Relaxed structures: In0.125Ga0.875N/GaN on In0.125Ga0.875N(0001)

Each layer is strained to the substrate's lattice, and an alloy is one quasirandom cell.

A superlattice of the two layers (Ga45In3N48), relaxed in r2SCAN:
96
Lattice="6.454 0 0 -3.227 5.5893 0 0 0 31.1916" pbc="T T T"
N 0 1.749 0.638
N -1.709 4.713 0.639
N 1.709 4.713 0.639
N 3.227 1.861 0.701
Ga 1.603 0.926 1.323
Ga 4.851 0.926 1.323
In 0 3.723 1.339
Ga 3.227 3.737 1.317
N 1.608 0.931 3.299
N 4.846 0.931 3.299
N 3.227 3.731 3.286
N 0 3.724 3.464
Ga 3.227 1.868 3.913
Ga 0 1.847 3.983
Ga -1.632 4.665 3.964
Ga 1.632 4.665 3.964
N 0 1.857 5.948
N 3.227 1.874 5.871
N -1.63 4.66 5.913
N 1.63 4.66 5.913
Ga 1.638 0.928 6.523
Ga 4.816 0.928 6.523
Ga 0 3.749 6.52
Ga 3.227 3.719 6.549
N 1.72 0.886 8.458
N 4.734 0.886 8.458
N 3.227 3.717 8.515
N 0 3.842 8.477
Ga -1.621 4.674 9.132
Ga 1.621 4.674 9.132
In 0 1.852 9.154
Ga 3.227 1.855 9.169
N -1.71 4.721 11.088
N 1.71 4.72 11.088
N 3.227 1.863 11.16
N 0 1.76 11.268
Ga 1.62 0.92 11.831
Ga 4.834 0.92 11.831
Ga 3.227 3.74 11.785
In 0 3.761 11.848
N 1.622 0.919 13.802
N 4.832 0.919 13.802
N 3.227 3.726 13.773
N 0 3.727 13.968
Ga 3.227 1.863 14.427
Ga 0 1.838 14.452
Ga -1.631 4.66 14.472
Ga 1.631 4.66 14.472
N 0 1.848 16.409
N 3.227 1.863 16.392
N -1.625 4.658 16.421
N 1.625 4.659 16.421
Ga 1.615 0.931 17.032
Ga 4.839 0.931 17.032
Ga 0 3.721 17.012
Ga 3.227 3.72 17.042
N 1.616 0.931 18.986
N 4.838 0.931 18.986
N 0 3.723 18.974
N 3.227 3.722 18.992
Ga 0 1.863 19.602
Ga 3.227 1.86 19.611
Ga -1.611 4.655 19.602
Ga 1.611 4.655 19.602
N 0 1.863 21.557
N 3.227 1.862 21.564
N -1.613 4.657 21.558
N 1.613 4.657 21.558
Ga 1.612 0.93 22.178
Ga 4.842 0.93 22.178
Ga 0 3.725 22.178
Ga 3.227 3.727 22.177
N 1.612 0.931 24.133
N 4.842 0.931 24.133
N 0 3.726 24.132
N 3.227 3.728 24.132
Ga 3.227 1.863 24.746
Ga 0 1.864 24.753
Ga -1.612 4.657 24.753
Ga 1.612 4.657 24.753
N 0 1.866 26.709
N 3.227 1.864 26.697
N -1.612 4.657 26.71
N 1.612 4.657 26.71
Ga 1.618 0.934 27.32
Ga 4.836 0.934 27.32
Ga 0 3.727 27.34
Ga 3.227 3.722 27.322
N 1.621 0.937 29.271
N 4.833 0.937 29.271
N 0 3.725 29.306
N 3.227 3.717 29.272
Ga 0 1.843 29.89
Ga 3.227 1.863 29.92
Ga -1.631 4.669 29.892
Ga 1.631 4.669 29.892
